Relaxed structures: F-43m SiGe(110) on F-43m ZnS(110)

1 cell of SiGe(110) on 1 of ZnS(110), with [1-10] along [1-10]; the film is strained by −2.9% and −2.9% in the plane and +2.0% along its normal. The learned potential PET-MAD placed the film on the substrate, for up to three pairs of terminations. DFT then relaxed up to 6 Å on each side of the interface, with the rest of the substrate held and the rest of the film rigid, and the same atoms of each slab alone.

The interface (Ge12H2S10Si12Zn10), relaxed in r2SCAN+rVV10:
46
Lattice="3.7975 0 0 0 5.3705 0 0 0 56" pbc="T T F"
S 3.796 4.121 6.865
Zn 1.896 3.067 7.43
Zn 0.002 5.366 8.805
S 1.9 1.343 8.907
Zn 1.9 2.696 10.813
S 0.001 4.047 10.764
Zn 0 0 12.684
S 1.899 1.343 12.684
Zn 1.899 2.685 14.582
S 0 4.028 14.582
Zn 0 0 16.481
S 1.899 1.343 16.481
Zn 1.899 2.685 18.38
S 0 4.028 18.38
Zn 0 0.011 20.264
S 1.899 1.349 20.291
S 0 4.033 22.144
Zn 1.899 2.709 22.188
S 1.898 1.283 24.079
Zn 3.796 5.228 24.153
Si 1.899 2.364 26.049
Ge 0 3.738 25.997
Ge 1.898 0.947 27.98
Si 3.797 4.934 28.033
Si 1.898 2.259 29.985
Ge 0 3.639 30.014
Ge 1.898 0.958 31.988
Si 0.001 4.945 31.989
Si 1.899 2.26 33.983
Ge 3.797 3.643 33.983
Ge 1.898 0.958 35.977
Si 0.001 4.945 35.978
Si 1.899 2.26 37.972
Ge 3.797 3.643 37.972
Ge 1.898 0.958 39.966
Si 0.001 4.945 39.967
Si 1.899 2.26 41.961
Ge 3.797 3.643 41.96
Ge 1.899 0.959 43.949
Si 0 4.946 43.951
Si 1.901 2.252 45.945
Ge 0.003 3.643 45.939
Ge 1.901 0.937 47.919
Si 0.003 4.936 47.932
H 1.904 1.882 49.13
H 0.003 4.01 49.101

The strained slab of F-43m SiGe(110) alone (Ge12H2Si12), relaxed in r2SCAN+rVV10:
26
Lattice="3.7975 0 0 0 5.3705 0 0 0 38.4" pbc="T T F"
Ge 3.796 3.935 7.459
Si 1.896 2.738 8.265
Si 0.001 4.916 9.73
Ge 1.9 0.963 9.825
Si 1.898 2.269 11.833
Ge 3.797 3.663 11.783
Ge 1.897 0.955 13.807
Si 3.797 4.942 13.808
Si 1.898 2.256 15.802
Ge 3.795 3.64 15.802
Ge 1.897 0.955 17.796
Si 3.797 4.942 17.796
Si 1.898 2.256 19.791
Ge 3.795 3.64 19.79
Ge 1.897 0.955 21.785
Si 3.797 4.942 21.785
Si 1.898 2.256 23.779
Ge 3.795 3.64 23.779
Ge 1.898 0.955 25.767
Si 3.796 4.943 25.77
Si 1.899 2.248 27.764
Ge 0.001 3.639 27.757
Ge 1.9 0.933 29.738
Si 0.001 4.933 29.75
H 1.902 1.879 30.949
H 0.001 4.006 30.919
